Relaxed structures from a DFT study of SOCl2 adsorbed on hydroxylated monoclinic HfO2(-111), with 2.3 terminal OH and 2.3 bridging OH per nm²

They can include metastable forms and reference structures, such as a clean host or a free molecule. Learned potentials proposed many of the starting structures, and made any amorphous part.

A slab (Cl2H12Hf36O79S), relaxed in r2SCAN+rVV10 with the first 45 atoms held:
130
Lattice="11.8704 0 0 -4.9449 11.0328 0 0 0 32" pbc="T T F"
H 5.751 0.775 5.004
H 0.148 4.439 5
H 6.411 8.122 5.001
O 6.536 0.742 5.556
O 0.933 4.409 5.553
O 7.196 8.091 5.554
H 7.313 2.317 5.789
H 1.708 5.995 5.787
H -3.897 9.674 5.787
O 7.827 3.063 6.194
O 2.221 6.74 6.193
O -3.384 10.418 6.194
O 10.59 0.437 6.717
O 4.985 4.115 6.717
O -0.62 7.793 6.717
O 4.18 0.523 6.891
O -1.425 4.201 6.891
O 4.84 7.878 6.891
O 1.743 1.992 7.309
Hf 9.5 2.307 7.263
O 8.008 5.67 7.308
Hf 3.895 5.984 7.263
O 2.403 9.348 7.307
Hf -1.71 9.662 7.263
Hf 6.26 0.164 7.485
O 8.253 0.694 7.528
Hf 3.756 2.563 7.468
Hf 0.655 3.841 7.484
O 2.648 4.372 7.528
Hf -1.849 6.241 7.467
Hf 6.92 7.519 7.484
O -2.957 8.05 7.527
Hf 4.416 9.918 7.467
Hf 0.508 0.409 7.787
Hf 6.774 4.087 7.787
Hf 1.168 7.764 7.787
O 5.817 2.115 8.188
O 0.213 5.793 8.187
O 6.478 9.47 8.187
O -0.555 2.245 8.378
O 5.71 5.923 8.378
O 0.104 9.6 8.378
O 8.502 3.201 8.729
O 2.897 6.879 8.728
O -2.708 10.556 8.728
O 3.688 2.726 9.429
O -1.908 6.454 9.444
O 4.351 10.109 9.427
O 6.592 0.135 9.785
O 1.008 3.804 9.788
O 7.288 7.502 9.808
O 0.208 0.289 9.933
O 6.487 3.993 9.938
O 0.863 7.663 9.942
Hf 5.493 1.968 10.288
Hf -0.122 5.656 10.306
Hf 6.153 9.33 10.297
Hf -0.269 2.26 10.535
Hf 6.003 5.965 10.539
O 9.62 1.685 10.644
O -1.378 4.082 10.606
O 4.018 5.369 10.643
O 4.884 7.773 10.614
Hf 0.385 9.628 10.608
O 4.232 0.405 10.695
Hf 8.516 3.499 10.748
Hf 2.898 7.182 10.739
O -1.58 9.02 10.668
Hf -2.686 10.816 10.754
Hf 2.763 3.81 10.947
Hf 8.354 0.129 10.958
Hf -2.817 7.46 11.037
O 1.789 1.731 11.384
O 8.061 5.489 11.397
O 2.406 9.163 11.364
O 7.231 1.946 11.476
O 1.635 5.64 11.476
O -3.964 9.308 11.51
O 4.58 3.055 11.8
O 5.191 10.393 11.812
O -1.045 6.639 11.881
O -0.284 2.513 12.553
O 5.984 6.194 12.565
O 0.29 9.791 12.681
O 8.796 3.464 12.889
O 3.204 7.191 12.892
O 2.421 3.688 12.999
O -2.373 10.737 13.107
O 3.072 11.02 13.061
O -3.049 7.416 13.195
Hf 1.457 1.663 13.495
Hf 7.72 5.338 13.511
Hf 2.097 9.014 13.496
O 6.196 8.74 13.553
O 5.602 1.428 13.695
Hf 4.498 3.285 13.747
O 0.008 4.997 13.717
Hf 7.602 1.925 13.8
Hf 2.006 5.576 13.774
Hf -3.782 9.291 13.828
Hf 5.09 10.57 13.776
O 0.172 0.104 13.938
Hf -1.057 6.724 13.916
Hf -1.269 3.398 14.031
O 6.524 3.779 14.001
Hf 4.983 7.149 14.01
O 0.927 7.393 13.99
Hf -0.55 10.99 14.186
O 9.655 1.543 14.403
O 3.267 1.799 14.418
O 4.075 5.265 14.37
O 9.504 5.208 14.513
O 3.93 9.002 14.556
O -1.401 8.776 15.038
O 0.423 2.665 15.069
O 6.676 6.411 15.065
O 1.2 10.075 15.057
H 0.966 3.416 15.463
H 7.147 7.17 15.5
O 1.801 4.804 15.64
H 1.681 10.77 15.566
O 7.312 1.394 15.726
O 7.697 8.794 15.703
H 2.559 4.769 16.227
H 8.054 1.416 16.335
Cl -0.573 6.422 16.536
H -3.602 8.828 16.486
S -1.003 8.714 16.602
Cl 3.927 0.234 16.653
O -2.184 8.65 17.434

A slab (Cl2H12Hf36O79S), relaxed in r2SCAN+rVV10 with the first 45 atoms held:
130
Lattice="11.8704 0 0 -4.9449 11.0328 0 0 0 32" pbc="T T F"
H 5.751 0.775 5.004
H 0.148 4.439 5
H 6.411 8.122 5.001
O 6.536 0.742 5.556
O 0.933 4.409 5.553
O 7.196 8.091 5.554
H 7.313 2.317 5.789
H 1.708 5.995 5.787
H -3.897 9.674 5.787
O 7.827 3.063 6.194
O 2.221 6.74 6.193
O -3.384 10.418 6.194
O 10.59 0.437 6.717
O 4.985 4.115 6.717
O -0.62 7.793 6.717
O 4.18 0.523 6.891
O -1.425 4.201 6.891
O 4.84 7.878 6.891
O 1.743 1.992 7.309
Hf 9.5 2.307 7.263
O 8.008 5.67 7.308
Hf 3.895 5.984 7.263
O 2.403 9.348 7.307
Hf -1.71 9.662 7.263
Hf 6.26 0.164 7.485
O 8.253 0.694 7.528
Hf 3.756 2.563 7.468
Hf 0.655 3.841 7.484
O 2.648 4.372 7.528
Hf -1.849 6.241 7.467
Hf 6.92 7.519 7.484
O -2.957 8.05 7.527
Hf 4.416 9.918 7.467
Hf 0.508 0.409 7.787
Hf 6.774 4.087 7.787
Hf 1.168 7.764 7.787
O 5.817 2.115 8.188
O 0.213 5.793 8.187
O 6.478 9.47 8.187
O -0.555 2.245 8.378
O 5.71 5.923 8.378
O 0.104 9.6 8.378
O 8.502 3.201 8.729
O 2.897 6.879 8.728
O -2.708 10.556 8.728
O 3.697 2.763 9.437
O -1.906 6.445 9.433
O 4.361 10.122 9.433
O 6.61 0.15 9.789
O 1.009 3.826 9.787
O 7.276 7.505 9.789
O 0.203 0.297 9.935
O 6.47 3.975 9.94
O 0.864 7.655 9.941
Hf 5.487 1.979 10.304
Hf -0.113 5.653 10.294
Hf 6.152 9.334 10.295
Hf -0.274 2.278 10.533
Hf 5.999 5.955 10.545
O 4.225 0.411 10.623
O -1.385 4.09 10.612
O 4.887 7.769 10.616
Hf 0.393 9.634 10.566
O 9.62 1.681 10.671
O 4.023 5.359 10.674
Hf 2.907 7.175 10.748
O -1.583 9.035 10.683
Hf 8.507 3.491 10.754
Hf -2.691 10.846 10.753
Hf 8.357 0.118 10.983
Hf 2.764 3.797 10.988
Hf -2.848 7.471 10.985
O 1.758 1.79 11.347
O 2.434 9.153 11.343
O 8.039 5.468 11.353
O 7.227 1.947 11.515
O 1.633 5.629 11.501
O -3.967 9.312 11.505
O -1.057 6.677 11.843
O 5.21 10.363 11.844
O 4.554 3.002 11.864
O -0.3 2.534 12.568
O 5.992 6.214 12.573
O 0.38 9.88 12.604
O 8.794 3.518 12.925
O 3.203 7.202 12.909
O -2.388 10.895 12.949
O 2.422 3.66 13.074
O -3.186 7.328 13.081
O 3.083 11.014 13.079
Hf 1.426 1.683 13.471
Hf 7.738 5.359 13.507
Hf 2.136 9.026 13.498
O -0.01 5.054 13.738
O 6.267 8.75 13.732
O 5.556 1.393 13.821
Hf 7.575 1.913 13.816
Hf 4.495 3.245 13.844
Hf 1.983 5.603 13.793
Hf -1.109 6.876 13.806
Hf -3.61 9.28 13.799
Hf 5.152 10.565 13.806
O 0.238 0.096 13.995
Hf -1.274 3.466 14.041
O 6.508 3.774 13.997
Hf 5.01 7.157 14.027
O 0.906 7.432 13.996
Hf -0.594 10.789 14.125
O 9.662 1.565 14.402
O 4.059 5.268 14.387
O -1.544 8.883 14.389
O 3.182 1.712 14.595
O -2.345 5.333 14.576
O 3.938 9.013 14.562
O 0.411 2.707 15.094
O 6.682 6.393 15.099
O 1.154 10.016 15.078
H 0.93 3.47 15.471
H 7.195 7.135 15.508
H 1.64 10.752 15.529
O 7.346 1.312 15.742
O 1.716 4.966 15.715
O -3.897 8.736 15.736
H 8.153 1.274 16.262
H 2.51 4.928 16.256
H -3.106 8.689 16.28
O 3.939 0.115 16.411
Cl 4.671 2.978 16.731
S 3.251 1.366 16.784
Cl 3.288 1.182 18.879

A slab (Cl2H12Hf36O79S), relaxed in r2SCAN+rVV10 with the first 45 atoms held:
130
Lattice="11.8704 0 0 -4.9449 11.0328 0 0 0 32" pbc="T T F"
H 5.751 0.775 5.004
H 0.148 4.439 5
H 6.411 8.122 5.001
O 6.536 0.742 5.556
O 0.933 4.409 5.553
O 7.196 8.091 5.554
H 7.313 2.317 5.789
H 1.708 5.995 5.787
H -3.897 9.674 5.787
O 7.827 3.063 6.194
O 2.221 6.74 6.193
O -3.384 10.418 6.194
O 10.59 0.437 6.717
O 4.985 4.115 6.717
O -0.62 7.793 6.717
O 4.18 0.523 6.891
O -1.425 4.201 6.891
O 4.84 7.878 6.891
O 1.743 1.992 7.309
Hf 9.5 2.307 7.263
O 8.008 5.67 7.308
Hf 3.895 5.984 7.263
O 2.403 9.348 7.307
Hf -1.71 9.662 7.263
Hf 6.26 0.164 7.485
O 8.253 0.694 7.528
Hf 3.756 2.563 7.468
Hf 0.655 3.841 7.484
O 2.648 4.372 7.528
Hf -1.849 6.241 7.467
Hf 6.92 7.519 7.484
O -2.957 8.05 7.527
Hf 4.416 9.918 7.467
Hf 0.508 0.409 7.787
Hf 6.774 4.087 7.787
Hf 1.168 7.764 7.787
O 5.817 2.115 8.188
O 0.213 5.793 8.187
O 6.478 9.47 8.187
O -0.555 2.245 8.378
O 5.71 5.923 8.378
O 0.104 9.6 8.378
O 8.502 3.201 8.729
O 2.897 6.879 8.728
O -2.708 10.556 8.728
O 3.707 2.772 9.432
O -1.893 6.458 9.428
O 4.337 10.098 9.444
O 6.619 0.139 9.795
O 1.015 3.854 9.799
O 7.262 7.502 9.782
O 0.202 0.297 9.938
O 6.468 3.962 9.943
O 0.864 7.655 9.928
Hf 5.5 1.962 10.296
Hf -0.112 5.668 10.301
Hf 6.129 9.351 10.328
Hf -0.266 2.282 10.535
Hf 6.012 5.946 10.544
Hf 0.382 9.635 10.528
O 4.215 0.412 10.611
O -1.382 4.094 10.585
O 9.63 1.671 10.667
Hf 8.52 3.478 10.741
O 4.027 5.372 10.689
O 4.896 7.757 10.667
O -1.599 9.038 10.667
Hf 2.924 7.186 10.75
Hf -2.713 10.845 10.752
Hf 8.394 0.09 11.029
Hf 2.765 3.805 10.979
Hf -2.864 7.474 10.972
O 1.776 1.802 11.323
O 8.057 5.47 11.305
O 2.391 9.133 11.375
O 7.25 1.917 11.525
O 1.665 5.686 11.53
O -3.997 9.29 11.512
O 4.552 3.001 11.832
O -1.083 6.681 11.84
O 5.211 10.361 11.884
O -0.27 2.575 12.545
O 6.01 6.101 12.597
O 0.339 9.89 12.57
O 8.81 3.533 12.882
O -2.444 10.888 12.905
O 2.415 3.661 13.056
O -3.245 7.312 13.073
O 3.258 7.343 13.115
O 3.102 10.939 13.148
Hf 1.462 1.705 13.467
Hf 7.788 5.303 13.464
Hf 1.984 9.073 13.504
O 5.575 1.359 13.705
O 0.011 5.08 13.7
O 0.219 0.104 13.825
Hf 7.57 1.918 13.795
Hf 4.492 3.177 13.793
Hf 1.986 5.613 13.817
Hf -1.14 6.895 13.799
Hf -3.67 9.258 13.795
O 6.023 8.753 13.898
Hf -1.243 3.499 14.02
O 6.516 3.731 14.005
O 0.856 7.45 13.964
Hf 5.181 10.686 13.965
Hf -0.679 10.844 14.038
Hf 5.082 6.957 14.121
O 9.637 1.651 14.33
O -1.59 8.903 14.282
O 4.048 5.154 14.383
O 3.242 1.662 14.56
O -2.312 5.323 14.557
O 0.405 2.692 15.06
O 6.842 6.283 15.084
O 3.507 9.281 15.106
O 0.943 10.1 15.1
H 0.93 3.423 15.49
H 1.493 10.841 15.489
H 7.322 6.978 15.576
O 7.311 1.251 15.696
O 1.669 4.932 15.694
O -3.811 8.889 15.731
O 4.625 7.5 16.248
H 7.303 9.239 16.225
H 8.092 1.16 16.253
H 2.392 4.978 16.326
S 3.785 8.701 16.531
Cl 5.658 10.754 16.494
Cl 1.912 7.801 16.993

A slab (Cl2H12Hf36O79S), relaxed in r2SCAN+rVV10 with the first 45 atoms held:
130
Lattice="11.8704 0 0 -4.9449 11.0328 0 0 0 32" pbc="T T F"
H 5.751 0.775 5.004
H 0.148 4.439 5
H 6.411 8.122 5.001
O 6.536 0.742 5.556
O 0.933 4.409 5.553
O 7.196 8.091 5.554
H 7.313 2.317 5.789
H 1.708 5.995 5.787
H -3.897 9.674 5.787
O 7.827 3.063 6.194
O 2.221 6.74 6.193
O -3.384 10.418 6.194
O 10.59 0.437 6.717
O 4.985 4.115 6.717
O -0.62 7.793 6.717
O 4.18 0.523 6.891
O -1.425 4.201 6.891
O 4.84 7.878 6.891
O 1.743 1.992 7.309
Hf 9.5 2.307 7.263
O 8.008 5.67 7.308
Hf 3.895 5.984 7.263
O 2.403 9.348 7.307
Hf -1.71 9.662 7.263
Hf 6.26 0.164 7.485
O 8.253 0.694 7.528
Hf 3.756 2.563 7.468
Hf 0.655 3.841 7.484
O 2.648 4.372 7.528
Hf -1.849 6.241 7.467
Hf 6.92 7.519 7.484
O -2.957 8.05 7.527
Hf 4.416 9.918 7.467
Hf 0.508 0.409 7.787
Hf 6.774 4.087 7.787
Hf 1.168 7.764 7.787
O 5.817 2.115 8.188
O 0.213 5.793 8.187
O 6.478 9.47 8.187
O -0.555 2.245 8.378
O 5.71 5.923 8.378
O 0.104 9.6 8.378
O 8.502 3.201 8.729
O 2.897 6.879 8.728
O -2.708 10.556 8.728
O 3.698 2.77 9.439
O -1.9 6.426 9.439
O 4.359 10.135 9.426
O 6.609 0.157 9.781
O 1.014 3.84 9.823
O 7.276 7.499 9.784
O 0.201 0.307 9.94
O 6.462 3.98 9.943
O 0.869 7.638 9.946
Hf 5.487 1.98 10.308
Hf -0.118 5.652 10.294
Hf 6.155 9.339 10.286
Hf 0.396 9.632 10.541
O 4.227 0.401 10.615
Hf -0.275 2.289 10.607
O -1.379 4.091 10.639
Hf 5.991 5.962 10.564
O 4.876 7.775 10.571
O 9.632 1.694 10.7
O 4.007 5.361 10.694
Hf 2.923 7.197 10.741
O -1.578 9.012 10.656
Hf -2.696 10.818 10.729
Hf 8.507 3.499 10.753
Hf 8.357 0.128 10.973
Hf 2.784 3.771 11.006
Hf -2.855 7.468 10.986
O 1.785 1.764 11.328
O 8.034 5.473 11.345
O 2.426 9.169 11.319
O 7.239 1.964 11.494
O -3.98 9.304 11.482
O 1.636 5.625 11.575
O 5.207 10.359 11.827
O 4.526 2.968 11.873
O -1.028 6.653 11.872
O 5.993 6.284 12.574
O 0.369 9.854 12.576
O -0.23 2.566 12.661
O 8.798 3.542 12.949
O 3.199 7.282 12.893
O -2.401 10.825 12.885
O 2.378 3.591 13.126
O -3.171 7.376 13.054
O 3.053 11.012 13.051
Hf 1.523 1.598 13.411
Hf 7.689 5.384 13.488
Hf 2.14 9.06 13.497
O 5.599 1.369 13.749
Hf 2.006 5.625 13.656
Hf 7.585 1.92 13.807
Hf -1.095 6.913 13.827
O 6.261 8.754 13.756
Hf -3.627 9.262 13.828
Hf 5.154 10.584 13.783
Hf 4.486 3.186 13.882
O 0.264 0.101 14.044
O 6.488 3.77 13.97
O 0.049 5.04 13.99
O 0.944 7.423 14.029
Hf -0.59 10.8 14.049
Hf -1.375 3.53 14.143
O 4.022 5.257 14.103
Hf 4.979 7.19 14.112
O 9.687 1.528 14.273
O -1.535 8.908 14.437
O -2.365 5.428 14.469
O 3.925 9.081 14.544
O 3.249 1.562 14.551
O 6.705 6.381 15.07
O 1.089 10.062 15.104
O 0.623 2.594 15.253
H 7.205 7.098 15.537
H 1.612 10.793 15.523
H 1.065 3.398 15.613
O 7.347 1.343 15.72
O -3.89 8.684 15.753
O 2.032 4.823 15.89
H 0.126 2.183 15.986
O 4.195 3.722 16.227
H 8.094 1.467 16.314
H -3.101 8.634 16.299
Cl 10.105 3.387 16.617
Cl 4.013 6.856 16.631
S 3.211 4.642 16.805

A slab (H12Hf36O78), relaxed in r2SCAN+rVV10 with the first 45 atoms held:
126
Lattice="11.8704 0 0 -4.9449 11.0328 0 0 0 28" pbc="T T F"
H 5.751 0.775 5.004
H 0.148 4.439 5
H 6.411 8.122 5.001
O 6.536 0.742 5.556
O 0.933 4.409 5.553
O 7.196 8.091 5.554
H 7.313 2.317 5.789
H 1.708 5.995 5.787
H -3.897 9.674 5.787
O 7.827 3.063 6.194
O 2.221 6.74 6.193
O -3.384 10.418 6.194
O 10.59 0.437 6.717
O 4.985 4.115 6.717
O -0.62 7.793 6.717
O 4.18 0.523 6.891
O -1.425 4.201 6.891
O 4.84 7.878 6.891
O 1.743 1.992 7.309
Hf 9.5 2.307 7.263
O 8.008 5.67 7.308
Hf 3.895 5.984 7.263
O 2.403 9.348 7.307
Hf -1.71 9.662 7.263
Hf 6.26 0.164 7.485
O 8.253 0.694 7.528
Hf 3.756 2.563 7.468
Hf 0.655 3.841 7.484
O 2.648 4.372 7.528
Hf -1.849 6.241 7.467
Hf 6.92 7.519 7.484
O -2.957 8.05 7.527
Hf 4.416 9.918 7.467
Hf 0.508 0.409 7.787
Hf 6.774 4.087 7.787
Hf 1.168 7.764 7.787
O 5.817 2.115 8.188
O 0.213 5.793 8.187
O 6.478 9.47 8.187
O -0.555 2.245 8.378
O 5.71 5.923 8.378
O 0.104 9.6 8.378
O 8.502 3.201 8.729
O 2.897 6.879 8.728
O -2.708 10.556 8.728
O 3.693 2.774 9.436
O -1.893 6.457 9.443
O 4.368 10.14 9.427
O 6.612 0.161 9.773
O 1.021 3.846 9.805
O 7.283 7.495 9.801
O 0.206 0.301 9.938
O 6.467 3.985 9.946
O 0.862 7.645 9.95
Hf 5.492 1.977 10.283
Hf -0.11 5.658 10.299
Hf 6.158 9.329 10.29
Hf -0.267 2.287 10.542
Hf 0.392 9.639 10.537
O 4.217 0.406 10.592
O -1.384 4.093 10.571
Hf 5.983 5.964 10.597
O 4.881 7.771 10.56
O 9.642 1.694 10.705
O 4.006 5.358 10.692
Hf 2.916 7.192 10.738
O -1.578 9.013 10.71
Hf 8.507 3.509 10.758
Hf -2.699 10.833 10.754
Hf 8.365 0.135 10.966
Hf 2.757 3.791 11.011
Hf -2.857 7.457 11.005
O 2.43 9.181 11.314
O 1.762 1.777 11.354
O 8.023 5.474 11.377
O 7.236 1.963 11.492
O -3.982 9.298 11.512
O 1.636 5.641 11.578
O 4.529 2.964 11.837
O 5.216 10.349 11.835
O -1.07 6.58 11.894
O -0.23 2.667 12.573
O 5.975 6.262 12.621
O 0.395 9.932 12.559
O 3.266 7.277 12.838
O 8.829 3.531 12.923
O -2.411 10.862 12.923
O 8.056 0.018 13.054
O 2.381 3.631 13.116
O -3.178 7.346 13.102
Hf 1.502 1.68 13.49
Hf 7.693 5.38 13.524
Hf 2.156 9.077 13.464
O 5.629 1.353 13.752
Hf 7.611 1.936 13.81
Hf 4.506 3.152 13.792
Hf 2.087 5.701 13.752
Hf -1.09 6.9 13.841
O 0.902 7.498 13.832
O 6.225 8.747 13.823
Hf -3.648 9.265 13.825
Hf 5.164 10.576 13.793
O 0.246 0.104 14.01
O 6.523 3.751 14.003
Hf -0.592 10.801 14.041
Hf -1.244 3.498 14.052
O 0.139 5.114 14.14
O 4.106 5.114 14.159
Hf 4.892 7.148 14.194
O 9.695 1.611 14.436
O -1.532 8.905 14.423
O -2.332 5.342 14.547
O 3.269 1.613 14.577
O 3.91 9.122 14.569
O 0.371 2.586 15.146
O 6.656 6.375 15.143
O 1.092 10.035 15.098
O 3.02 6.74 15.441
H 1.61 10.786 15.494
H 7.17 7.112 15.555
O 7.333 1.303 15.727
H 0.096 1.843 15.695
O -3.879 8.72 15.77
H 2.585 7.485 15.871
H 8.12 1.266 16.275
H -3.067 8.669 16.28
